Relaxed point defects in Mg2SnO4 (Imma)

Each is one defect in a periodic cell, named by the atoms that it adds and removes. Nearby atoms may have rearranged, and its site needn't be the most stable one. Unless it was free, the lattice is the bulk crystal's, which may come from another functional.

Sn in place of one O atom (Mg24O47Sn13, charge +6), loosely relaxed in r2SCAN:
84
Lattice="6.0463 0 8.5954 6.0463 0 -8.5954 3.0231 9.3248 4.2977" pbc="T T T"
Sn 5.966 0.045 -4.26
O 7.577 1.457 -4.26
O 4.642 1.615 -4.253
Sn 6.093 3.096 -4.262
O 7.456 4.716 -4.334
Mg 9.084 4.697 -3.06
O 6.059 0.111 -2.262
O 6.068 2.997 -2.256
Mg 10.458 7.833 -2.24
Mg 4.532 1.534 -2.132
Mg 7.543 7.809 -2.062
O 3.032 0.109 -2.011
O 9.056 0.224 -1.956
Mg 10.61 1.51 -2.036
Mg 7.51 1.579 -2.038
O 6.057 6.326 -2.028
O 9.049 9.233 -1.967
O 9.139 3.07 -1.924
O 9.073 6.356 -1.933
Mg 6.06 4.594 -1.076
O 4.449 1.488 -0.008
O 7.624 1.489 0.012
O 1.623 1.56 0.019
O 10.484 1.563 0.043
Sn 3.101 3.027 -0.022
O 7.661 7.795 0.038
O 10.634 7.801 0.009
Sn 8.987 3.002 0.067
O 4.423 4.611 0.051
O 7.668 4.602 0.111
Sn 8.924 6.198 0.063
O 10.718 4.904 0.157
Mg 12.091 9.241 0.492
Mg 6.049 1.501 1.207
Mg 12.09 1.576 1.22
Mg 6.039 7.765 1.235
O 3.062 3.26 1.961
O 2.947 6.076 2.022
O 9.022 3.176 2.061
O 9.145 6.069 2.059
Mg 1.663 4.534 2.242
Mg 7.52 4.623 2.201
Mg 4.559 4.662 2.159
O 5.996 3.181 2.266
O 12.123 3.325 2.306
Mg 10.423 4.487 2.278
O 6.042 6.067 2.258
Mg 3.048 1.629 2.904
Mg 9.064 1.501 3.139
Mg 2.993 7.726 3.133
Mg 9.096 7.759 3.133
Sn 6.12 0.01 4.333
O 4.494 1.375 4.325
O 7.464 1.54 4.313
Sn 6.009 3.043 4.255
O 4.634 4.637 4.32
O 7.413 4.635 4.325
O 10.728 4.707 4.266
Sn 6.038 6.174 4.281
O 10.719 7.675 4.349
Sn 6.036 9.281 4.299
Sn 12.098 9.276 4.321
O 4.636 7.705 4.358
O 7.438 7.706 4.351
O 13.474 7.675 4.352
Sn 12.097 6.179 4.611
Mg 9.056 4.678 5.483
O 6.04 2.75 6.227
O 6.035 0.037 6.335
Mg 7.665 7.812 6.344
O 12.095 9.175 6.343
Mg 7.583 1.474 6.438
O 6.038 9.139 6.378
O 6.028 6.223 6.524
Mg 10.594 7.799 6.518
O 9.016 3.024 6.591
O 9.056 6.332 6.622
O 9.079 9.18 6.622
Mg 6.032 4.249 7.244
Sn 6.034 6.425 8.541
Sn 9.202 6.196 8.618
O 7.497 7.771 8.594
O 10.484 7.768 8.609
O 7.418 4.894 8.708

Sn in place of one O atom (Mg24O47Sn13, charge -2), loosely relaxed in r2SCAN:
84
Lattice="6.0463 0 8.5954 6.0463 0 -8.5954 3.0231 9.3248 4.2977" pbc="T T T"
Sn 5.96 3.116 -4.365
O 7.476 4.644 -4.381
O 4.568 1.554 -4.329
O 7.362 1.554 -4.332
Mg 9.065 4.698 -3.157
O 6.019 0.088 -2.364
Mg 7.722 1.554 -2.372
O 6.018 3.02 -2.364
O 6.085 6.252 -2.27
O 9.218 0.098 -2.23
Mg 4.576 1.554 -2.16
O 9.219 3.01 -2.23
Mg 7.571 7.716 -2.174
O 3.032 0.107 -2.055
O 9.107 6.345 -2.061
O 9.118 9.201 -2.087
Mg 6.094 4.604 -1.152
O 1.574 1.553 -0.067
O 10.661 1.554 -0.116
O 7.65 7.75 -0.085
O 10.499 7.788 -0.084
Sn 8.983 9.316 -0.068
Sn 2.984 -0.001 -0.024
Sn 9.116 0.002 -0.026
O 4.315 1.553 -0.004
Sn 2.984 3.106 -0.024
Sn 9.116 3.106 -0.027
O 4.436 4.631 0.049
O 10.503 4.688 0.007
Sn 9.084 6.245 -0.007
O 7.646 4.832 0.056
Sn 7.015 1.554 0.185
Mg 12.088 7.734 1.142
Mg 6.099 7.771 1.143
Mg 12.102 1.554 1.157
Mg 5.185 1.553 1.927
O 3.097 3.155 2.039
O 3.039 6.082 2.044
O 9.109 6.18 2.027
O 9.17 3.344 2.137
Mg 7.606 4.678 2.135
Mg 10.594 4.716 2.123
O 12.14 3.231 2.211
Mg 1.524 4.66 2.154
Mg 4.55 4.718 2.176
O 12.13 6.087 2.237
O 6.06 6.154 2.277
O 5.987 3.359 2.373
Mg 8.974 1.553 2.982
Mg 3.02 7.766 3.119
Mg 9.117 7.828 3.145
Mg 2.87 1.554 3.201
O 4.685 1.553 4.108
O 10.673 4.682 4.212
O 7.443 1.553 4.338
Sn 6.078 3.166 4.348
O 4.647 4.741 4.301
O 7.49 4.714 4.297
Sn 6.076 6.243 4.297
Sn 12.107 6.187 4.291
O 13.525 7.744 4.305
O 4.625 7.783 4.348
O 7.461 7.801 4.347
O 10.668 7.6 4.354
Mg 9.122 4.661 5.439
O 6.094 0.116 6.338
O 6.094 2.991 6.339
O 6.062 6.35 6.342
O 6.121 9.278 6.337
Mg 7.6 1.553 6.416
Mg 10.629 7.754 6.432
O 12.194 9.087 6.436
Mg 4.581 1.553 6.461
O 9.079 3.001 6.54
Mg 7.573 7.714 6.474
Mg 4.548 7.772 6.452
O 9.082 6.277 6.575
O 9.011 9.073 6.67
Mg 6.044 4.666 7.417
O 7.65 4.649 8.646
Sn 9.099 6.192 8.595
O 7.669 7.691 8.599
O 10.514 7.718 8.595
Sn 9.102 9.264 8.645

Sn in place of one O atom (Mg24O47Sn13, charge +3, atomic moments summing to 0.8 μB), loosely relaxed in r2SCAN:
84
Lattice="6.0463 0 8.5954 6.0463 0 -8.5954 3.0231 9.3248 4.2977" pbc="T T T"
O 6.212 0.024 -6.34
O 7.476 4.653 -4.363
O 7.424 1.554 -4.286
Sn 6.046 3.119 -4.262
O 4.654 1.554 -4.244
Mg 9.11 4.671 -3.192
Mg 7.668 1.554 -2.336
O 6.093 6.335 -2.306
O 6.097 0.133 -2.225
Mg 4.572 1.554 -2.16
O 6.097 2.974 -2.225
Mg 7.606 7.764 -2.186
O 9.091 0.116 -2.113
O 9.092 2.991 -2.115
O 9.109 6.341 -2.063
O 3.067 0.121 -2.042
Mg 6.092 4.685 -1.195
O 10.524 1.554 -0.21
Sn 9.163 3.127 -0.095
O 7.688 7.783 -0.087
O 10.498 7.78 -0.065
Sn 3.046 3.157 -0.046
O 7.697 4.643 0.015
O 4.481 4.661 0.034
O 10.537 4.655 0.012
Sn 9.109 6.217 -0.033
Sn 9.069 9.314 0.035
O 1.653 1.554 0.094
O 4.441 1.554 0.067
Sn 6.511 1.551 0.798
Mg 11.923 1.554 1.003
Mg 12.132 7.761 1.105
Mg 6.101 7.756 1.155
O 3.087 0.011 2.021
O 3.087 3.095 2.021
O 9.098 3.175 1.965
O 3.079 6.087 2.017
O 9.117 6.098 1.993
Mg 1.559 4.687 2.145
Mg 4.573 4.69 2.14
Mg 7.634 4.683 2.117
Mg 10.629 4.668 2.112
O 5.985 0.049 2.243
O 5.986 3.056 2.241
O 6.104 6.075 2.246
O 12.133 6.092 2.234
O 12.258 3.083 2.256
Mg 1.802 1.554 2.426
Mg 4.373 1.554 2.429
Mg 9.134 1.554 3.136
Mg 3.081 7.743 3.12
Mg 9.115 7.747 3.104
O 4.719 4.634 4.231
O 7.53 4.646 4.212
O 10.711 4.649 4.212
Sn 12.188 9.306 4.203
O 4.785 1.554 4.337
O 7.546 1.554 4.347
Sn 6.103 6.201 4.28
Sn 12.132 6.213 4.264
O 4.681 7.751 4.341
O 7.504 7.77 4.332
O 10.722 7.791 4.312
O 13.56 7.777 4.309
Sn 6.069 9.276 4.251
Sn 6.159 3.118 4.364
Mg 9.124 4.676 5.454
O 6.102 6.345 6.314
O 12.121 9.258 6.261
O 6.119 0.107 6.375
Mg 4.571 1.554 6.358
O 6.12 3 6.374
Mg 4.582 7.745 6.443
Mg 7.595 7.741 6.438
Mg 10.657 7.749 6.415
Mg 7.602 1.554 6.472
O 9.127 6.358 6.544
O 9.114 2.986 6.554
Mg 6.104 4.688 7.417
O 7.742 7.797 8.529
O 10.552 7.786 8.51
O 7.703 4.68 8.639
Sn 9.126 6.228 8.578
Sn 9.181 9.315 8.663

Sn in place of one O atom (Mg24O47Sn13, charge +5, atomic moments summing to 0.8 μB), loosely relaxed in r2SCAN:
84
Lattice="6.0463 0 8.5954 6.0463 0 -8.5954 3.0231 9.3248 4.2977" pbc="T T T"
O 6.173 0.025 -6.383
O 7.476 4.628 -4.377
O 4.65 1.554 -4.258
O 7.425 1.554 -4.338
Sn 6.041 3.109 -4.292
Mg 9.108 4.665 -3.206
Mg 7.646 1.553 -2.4
O 6.098 6.346 -2.314
O 6.106 0.135 -2.238
Mg 4.588 1.553 -2.171
O 6.107 2.971 -2.237
Mg 7.63 7.733 -2.191
O 9.05 0.132 -2.082
O 9.05 2.975 -2.082
O 9.119 6.321 -2.057
O 3.09 0.132 -2.023
Mg 6.087 4.691 -1.21
O 10.34 1.554 -0.159
Sn 9.201 3.257 -0.125
O 7.675 7.801 -0.103
O 10.499 7.804 -0.08
Sn 3.08 3.169 -0.04
O 4.504 4.667 0.043
O 7.694 4.654 0.007
O 10.576 4.705 0.024
Sn 9.11 6.262 -0.03
Sn 9.064 9.323 0.005
O 1.695 1.554 0.1
O 4.593 1.554 0.098
Sn 6.507 1.554 0.943
Mg 11.886 1.554 0.932
Mg 12.132 7.768 1.091
Mg 6.104 7.761 1.167
O 8.992 3.118 1.887
O 3.088 0.017 2.013
O 3.088 3.09 2.014
O 3.085 6.088 2.014
O 9.121 6.085 1.984
Mg 1.56 4.694 2.129
Mg 4.57 4.705 2.145
Mg 7.62 4.708 2.118
Mg 10.654 4.699 2.107
O 5.981 0.078 2.237
O 5.98 3.029 2.237
O 12.219 3.083 2.213
O 12.142 6.112 2.24
O 6.108 6.074 2.252
Mg 1.758 1.554 2.357
Mg 4.308 1.554 2.506
Mg 9.127 1.553 3.146
Mg 3.12 7.721 3.127
Mg 9.11 7.741 3.088
O 4.731 4.608 4.23
O 7.536 4.623 4.212
O 10.698 4.63 4.195
Sn 12.224 9.176 4.173
Sn 6.115 6.196 4.284
Sn 12.133 6.169 4.267
O 4.707 7.748 4.342
O 13.599 7.728 4.322
O 7.527 7.765 4.34
O 10.718 7.778 4.304
Sn 6.102 9.264 4.258
O 4.794 1.554 4.378
O 7.541 1.554 4.362
Sn 6.164 3.118 4.418
Mg 9.128 4.671 5.465
O 12.016 9.314 6.185
O 6.108 6.344 6.312
O 6.105 0.118 6.43
Mg 4.559 1.553 6.386
O 6.105 2.99 6.43
Mg 4.583 7.738 6.426
Mg 7.593 7.727 6.443
Mg 10.644 7.724 6.415
Mg 7.617 1.554 6.504
O 9.13 6.359 6.55
O 9.137 2.975 6.572
Mg 6.144 4.711 7.425
O 7.755 7.824 8.528
O 10.558 7.809 8.509
O 7.729 4.684 8.64
Sn 9.139 6.234 8.582
Sn 9.187 9.316 8.716

Sn in place of one O atom (Mg24O47Sn13, charge -1, atomic moments summing to 0.6 μB), loosely relaxed in r2SCAN:
84
Lattice="6.0463 0 8.5954 6.0463 0 -8.5954 3.0231 9.3248 4.2977" pbc="T T T"
O 7.477 4.637 -4.366
O 4.595 1.554 -4.288
O 7.367 1.554 -4.315
Sn 5.982 3.116 -4.332
Mg 9.076 4.704 -3.153
Mg 7.743 1.554 -2.384
O 6.056 0.111 -2.314
O 6.056 2.998 -2.314
O 6.089 6.276 -2.27
O 9.2 0.104 -2.216
Mg 4.559 1.554 -2.161
O 9.201 3.004 -2.215
Mg 7.571 7.742 -2.167
O 3.029 0.104 -2.07
O 9.106 6.353 -2.052
O 9.117 9.212 -2.058
Mg 6.087 4.631 -1.151
O 1.568 1.553 -0.074
O 10.644 1.553 -0.109
O 7.658 7.771 -0.065
O 10.5 7.795 -0.068
O 4.308 1.553 -0.031
Sn 2.975 3.109 -0.041
Sn 9.12 3.109 -0.045
O 4.43 4.633 0.038
O 10.502 4.678 0.008
O 7.657 4.822 0.047
Sn 9.087 6.247 -0.005
Sn 9.005 9.315 -0.034
Sn 6.985 1.553 0.231
Mg 12.099 7.728 1.145
Mg 6.086 7.76 1.144
Mg 12.1 1.554 1.163
Mg 5.063 1.554 1.917
O 3.117 3.131 2.025
O 3.04 6.076 2.038
O 9.113 6.157 2.027
O 9.151 3.298 2.108
Mg 7.603 4.673 2.129
Mg 10.595 4.691 2.13
O 12.14 3.22 2.24
Mg 1.527 4.654 2.155
Mg 4.557 4.705 2.161
O 12.13 6.079 2.245
O 6 3.309 2.343
O 6.06 6.136 2.271
Mg 9.032 1.554 3.057
Mg 3.024 7.762 3.112
Mg 9.11 7.802 3.146
Mg 2.852 1.554 3.206
O 4.672 1.553 4.113
O 10.681 4.661 4.232
O 7.45 1.553 4.331
Sn 6.079 3.158 4.332
O 4.65 4.724 4.285
O 7.488 4.704 4.28
Sn 6.072 6.237 4.293
Sn 12.11 6.186 4.293
O 10.679 7.61 4.344
O 4.623 7.781 4.347
O 7.454 7.8 4.336
O 13.525 7.755 4.305
Sn 5.999 9.322 4.257
Sn 12.142 9.323 4.252
Mg 9.109 4.672 5.441
O 6.087 0.113 6.326
O 6.087 2.994 6.327
O 6.062 6.356 6.336
O 6.141 9.301 6.323
Mg 7.592 1.554 6.41
Mg 10.626 7.759 6.426
O 12.174 9.134 6.405
Mg 4.591 1.554 6.457
O 9.076 3.004 6.525
Mg 7.58 7.727 6.458
Mg 4.55 7.778 6.453
O 9.083 6.295 6.569
O 9.023 9.123 6.641
Mg 6.047 4.67 7.41
O 7.647 4.651 8.645
Sn 9.096 6.198 8.59
O 7.672 7.708 8.582
O 10.512 7.728 8.577
Sn 9.102 9.273 8.63

Sn in place of one Mg atom (Mg51O104Sn27, charge +2), relaxed in r2SCAN:
182
Lattice="-3.0231 -3.1083 12.8931 -9.0694 9.3248 4.2977 -6.0463 -12.4331 0" pbc="T T T"
Sn -3.023 -6.214 0.008
Mg -6.049 -10.879 1.12
O -9.064 -9.208 2.03
O -9.071 -6.32 2.028
O -3.023 -2.998 2.028
O -3.016 -0.115 2.029
Mg -10.582 -7.766 2.149
Mg -4.533 -7.764 2.134
Mg -7.574 -7.749 2.125
Mg -4.533 -1.559 2.148
Mg -1.524 -1.574 2.122
O -6.052 -9.221 2.231
Mg -7.542 -1.575 2.173
O -6.048 -6.342 2.273
O -6.044 -3.004 2.27
O -6.051 -0.116 2.267
Mg -9.073 -4.657 3.122
Mg -3.025 -4.66 3.118
Mg -3.049 1.554 3.103
Mg -9.066 1.554 3.178
Sn -6.105 -9.293 4.226
O -7.452 -10.879 4.338
O -10.682 -7.769 4.261
O -7.478 -7.772 4.271
O -4.656 -7.803 4.276
Sn -12.09 -6.213 4.302
Sn -6.052 -6.204 4.296
O -13.508 -4.66 4.328
O -10.678 -4.659 4.333
O -7.464 -4.663 4.334
O -4.629 -4.671 4.337
Sn -12.092 -3.11 4.29
Sn -6.044 -3.109 4.302
O -13.5 -1.554 4.251
O -10.68 -1.553 4.27
O -7.459 -1.557 4.265
O -4.633 -1.557 4.259
O -1.43 -1.554 4.271
Sn -12.092 0 4.298
Sn -6.045 -0.003 4.303
O -10.684 1.554 4.344
O -7.454 1.552 4.346
O -4.63 1.553 4.334
Sn -6.047 3.11 4.304
O -10.677 4.661 4.267
O -7.46 4.666 4.271
Mg -9.099 -7.752 5.478
Mg -9.063 -1.554 5.47
Mg -3.052 -1.572 5.479
Mg -9.069 4.664 5.477
O -6.025 -9.458 6.324
O -12.092 -6.099 6.335
O -6.047 -6.11 6.325
O -12.101 -3.223 6.328
O -6.046 -3.226 6.331
O -12.103 0.114 6.334
O -6.046 0.109 6.332
O -12.1 2.991 6.338
O -6.044 2.994 6.332
Mg -7.653 -10.88 6.425
Mg -13.6 -4.669 6.43
Mg -10.58 -4.659 6.444
Mg -7.562 -4.655 6.448
Mg -4.537 -4.659 6.449
Mg -10.583 1.557 6.45
O -15.12 -3.211 6.528
Mg -7.557 1.553 6.451
Mg -4.554 1.552 6.45
O -9.066 -9.429 6.555
O -9.069 -6.096 6.569
O -9.078 -3.214 6.57
O -3.022 -3.23 6.569
O -9.079 0.109 6.569
O -3.019 0.104 6.556
O -9.07 2.995 6.567
O -9.07 6.341 6.57
Mg -12.091 -7.774 7.416
Mg -12.039 -1.556 7.38
Mg -6.052 -1.557 7.422
Mg -6.049 -7.722 7.456
O -7.642 -10.88 8.525
Sn -15.174 -3.14 8.524
Sn -9.077 -12.436 8.596
O -10.477 -10.879 8.554
Sn -9.077 -9.323 8.595
O -10.482 -7.769 8.627
O -7.652 -7.777 8.626
Sn -9.069 -6.216 8.596
O -10.486 -4.656 8.565
O -7.656 -4.664 8.564
O -4.441 -4.673 8.56
O -13.724 -4.63 8.571
Sn -9.062 -3.11 8.595
Sn -3.029 -3.11 8.597
O -7.661 -1.554 8.637
O -4.437 -1.555 8.625
Sn -9.061 0.003 8.594
O -10.484 1.551 8.567
O -7.655 1.555 8.566
Sn -9.063 3.11 8.593
O -10.487 4.661 8.632
O -7.651 4.673 8.63
Sn -9.075 6.204 8.591
O -13.701 -1.554 8.651
O -10.496 -1.554 8.665
Mg -12.089 -4.712 9.735
Mg -12.09 1.604 9.735
Mg -6.046 -4.659 9.774
Mg -6.041 1.558 9.769
O -9.059 -12.542 10.622
O -9.06 -9.22 10.62
O -15.112 -6.322 10.62
O -9.069 -6.337 10.623
O -15.094 -2.977 10.622
O -9.073 -3.004 10.635
O -3.022 -2.995 10.623
O -9.074 -0.104 10.634
O -9.069 3.23 10.622
Mg -13.601 -7.774 10.741
Mg -10.575 -7.778 10.743
Mg -7.557 -7.774 10.747
Sn -13.604 -1.554 10.745
Mg -7.538 -1.552 10.741
Mg -4.535 -1.552 10.74
Mg -10.581 4.662 10.744
Mg -10.486 -1.554 10.765
O -12.091 -9.207 10.86
O -6.037 -9.211 10.863
O -12.091 -6.323 10.866
O -6.046 -6.334 10.855
O -12.113 -2.976 10.866
O -6.048 -2.993 10.858
O -12.114 -0.132 10.866
O -6.046 -0.108 10.858
O -12.095 3.214 10.868
Mg -9.075 -10.879 11.72
Mg -9.04 -4.681 11.713
Mg -9.04 1.572 11.712
Mg -15.118 -4.713 11.753
O -13.507 -1.554 12.838
O -4.638 -1.552 12.845
O -10.679 -10.875 12.925
O -7.459 -10.88 12.921
Sn -12.094 -9.324 12.889
O -13.509 -7.762 12.854
O -10.674 -7.771 12.857
O -7.461 -7.774 12.857
Sn -12.085 -6.229 12.896
Sn -6.048 -6.22 12.889
O -16.723 -4.659 12.921
O -10.661 -4.661 12.92
O -7.456 -4.664 12.93
O -4.633 -4.666 12.92
O -13.482 -4.63 12.916
Sn -6.044 -3.11 12.887
O -10.687 -1.554 12.853
O -7.462 -1.553 12.857
Sn -6.046 0.004 12.888
O -13.483 1.521 12.917
O -10.661 1.553 12.92
O -7.459 1.558 12.931
Sn -12.087 3.121 12.897
O -10.675 4.664 12.857
Sn -12.033 -3.14 12.965
Sn -12.033 0.031 12.965
Mg -15.114 -7.773 14.072
Mg -9.066 -7.777 14.07
Mg -15.17 -1.553 14.108
Mg -9.043 -1.554 14.087
O -12.09 -6.091 14.918
O -12.092 2.983 14.919
Mg -16.625 -4.665 15.038
O -12.086 -3.211 14.96
O -12.087 0.103 14.96
Mg -13.605 -4.668 15.057
Mg -13.608 1.56 15.058
Mg -10.567 1.574 15.068
O -15.108 -6.099 15.15
O -15.105 -3.223 15.155
O -9.076 0.115 15.162
O -9.069 2.998 15.163
Mg -12.093 4.661 16.011

Mg in place of one Sn atom (Mg53O104Sn25, charge -2), relaxed in r2SCAN:
182
Lattice="-3.0231 -3.1083 12.8931 -9.0694 9.3248 4.2977 -6.0463 -12.4331 0" pbc="T T T"
Sn -3.022 -6.214 -0.001
Mg -6.046 -10.921 1.221
O -9.079 -9.211 2.027
O -9.068 -6.333 2.029
O -3.034 -2.99 2.026
O -3.061 -0.101 2.023
O -6.045 -9.195 2.238
Mg -10.579 -7.773 2.152
Mg -7.548 -7.783 2.157
Mg -4.54 -7.779 2.156
Mg -7.559 -1.556 2.152
Mg -4.529 -1.552 2.151
Mg -1.47 -1.486 2.208
O -6.046 -6.32 2.261
O -6.048 -2.994 2.268
O -6.057 -0.116 2.27
Mg -9.062 -4.67 3.125
Mg -3.003 -4.644 3.132
Mg -2.976 1.548 3.148
Mg -9.07 1.556 3.116
O -7.487 -10.846 4.341
Sn -6.045 -9.413 4.282
O -10.674 -7.771 4.263
O -7.452 -7.769 4.254
O -4.636 -7.771 4.253
Sn -12.097 -6.212 4.307
Sn -6.041 -6.242 4.301
O -13.493 -4.663 4.317
O -10.67 -4.662 4.323
O -7.455 -4.667 4.333
O -4.629 -4.666 4.332
Sn -12.097 -3.107 4.302
Sn -6.041 -3.117 4.301
O -10.67 -1.55 4.25
O -7.462 -1.559 4.268
O -4.64 -1.556 4.27
O -1.442 -1.585 4.256
O -13.504 -1.548 4.255
Sn -12.094 -0.001 4.298
Sn -6.044 -0.001 4.301
O -10.676 1.556 4.328
O -7.464 1.555 4.33
O -4.64 1.554 4.331
Sn -6.042 3.11 4.3
O -10.676 4.66 4.257
O -7.461 4.658 4.26
Mg -9.047 -7.791 5.464
Mg -9.077 -1.557 5.475
Mg -2.976 -1.549 5.451
Mg -9.07 4.674 5.484
O -6.045 -9.42 6.336
O -12.083 -6.096 6.324
O -6.042 -6.098 6.336
O -12.053 -3.209 6.32
O -6.047 -3.222 6.334
O -12.081 0.116 6.322
O -6.059 0.119 6.332
O -12.091 3.004 6.327
O -6.052 3.003 6.332
Mg -7.517 -10.945 6.387
Mg -10.584 -4.663 6.445
Mg -7.552 -4.669 6.445
Mg -4.532 -4.665 6.445
Mg -10.583 1.558 6.448
Mg -7.563 1.562 6.448
Mg -4.531 1.556 6.448
Mg -13.645 -4.594 6.505
O -15.116 -3.228 6.53
O -9.078 -9.444 6.569
O -9.064 -6.11 6.561
O -9.056 -3.227 6.561
O -3.034 -3.224 6.571
O -9.068 0.115 6.559
O -3.062 0.102 6.573
O -9.073 2.99 6.557
O -9.07 6.313 6.557
Mg -6.046 -7.781 7.409
Mg -12.114 -7.748 7.429
Mg -12.14 -1.558 7.443
Mg -6.038 -1.55 7.418
Sn -9.066 -12.433 8.591
O -10.493 -10.878 8.57
O -7.67 -10.877 8.577
Sn -9.066 -9.328 8.587
O -10.487 -7.769 8.631
O -7.654 -7.765 8.633
Sn -9.073 -6.217 8.593
O -13.675 -4.693 8.553
O -10.476 -4.662 8.563
O -7.651 -4.662 8.563
O -4.439 -4.663 8.566
Mg -15.115 -3.108 8.596
Sn -9.071 -3.107 8.592
Sn -3.021 -3.106 8.596
O -10.475 -1.552 8.622
O -4.445 -1.557 8.643
O -13.674 -1.522 8.637
O -7.653 -1.548 8.625
Sn -9.075 0.01 8.592
O -10.486 1.559 8.561
O -7.66 1.56 8.56
Sn -9.074 3.135 8.592
O -10.479 4.663 8.641
O -7.663 4.662 8.64
Sn -9.07 6.307 8.611
Mg -12.14 -4.655 9.745
Mg -6.045 -4.663 9.776
Mg -12.112 1.538 9.761
Mg -6.054 1.563 9.769
O -9.072 -12.546 10.627
O -9.073 -9.208 10.625
O -9.066 -6.329 10.627
O -9.059 -2.991 10.623
O -3.024 -2.998 10.629
O -9.068 -0.113 10.624
O -9.069 3.213 10.632
Mg -13.614 -7.757 10.737
Mg -10.583 -7.767 10.742
Mg -7.557 -7.771 10.743
O -15.117 -6.345 10.656
O -15.116 -2.987 10.66
Mg -13.646 -1.621 10.685
Mg -10.587 -1.556 10.742
Mg -7.556 -1.551 10.741
Mg -4.533 -1.552 10.749
Mg -10.575 4.672 10.737
O -12.093 -9.207 10.864
O -6.046 -9.215 10.858
O -12.083 -6.329 10.866
O -6.047 -6.332 10.864
O -12.055 -3.007 10.87
O -6.049 -2.991 10.861
O -12.082 -0.117 10.867
O -6.05 -0.106 10.86
O -12.093 3.214 10.864
Mg -9.068 -10.88 11.716
Mg -9.079 -4.659 11.713
Mg -15.116 -4.618 11.672
Mg -9.075 1.553 11.715
O -7.467 -1.549 12.847
O -10.68 -10.874 12.921
O -7.458 -10.872 12.922
Sn -12.093 -9.324 12.893
O -13.504 -7.774 12.866
O -10.675 -7.77 12.861
O -7.461 -7.769 12.853
Sn -12.095 -6.213 12.891
Sn -6.04 -6.209 12.902
O -16.728 -4.667 12.936
O -13.504 -4.668 12.935
O -10.671 -4.666 12.94
O -7.47 -4.661 12.918
O -4.646 -4.661 12.913
Sn -12.095 -3.109 12.888
Sn -6.043 -3.106 12.899
O -13.493 -1.554 12.874
O -10.669 -1.555 12.868
O -4.635 -1.548 12.851
Sn -12.098 -0.006 12.884
Sn -6.044 -0.002 12.896
O -13.508 1.558 12.934
O -10.677 1.553 12.934
O -7.464 1.555 12.926
Sn -12.092 3.107 12.894
O -10.681 4.657 12.864
Mg -15.116 -1.559 14.046
Mg -15.117 -7.768 14.07
Mg -9.064 -7.769 14.071
Mg -9.06 -1.556 14.073
O -12.089 -6.11 14.926
O -12.09 -3.224 14.926
O -12.091 0.117 14.922
O -12.092 3 14.928
Mg -16.627 -4.661 15.041
Mg -13.605 -4.663 15.038
Mg -13.604 1.555 15.042
Mg -10.581 1.555 15.044
O -15.112 -6.102 15.159
O -15.114 -3.217 15.157
O -9.072 0.114 15.16
O -9.066 2.993 15.161
Mg -12.092 4.669 16.038
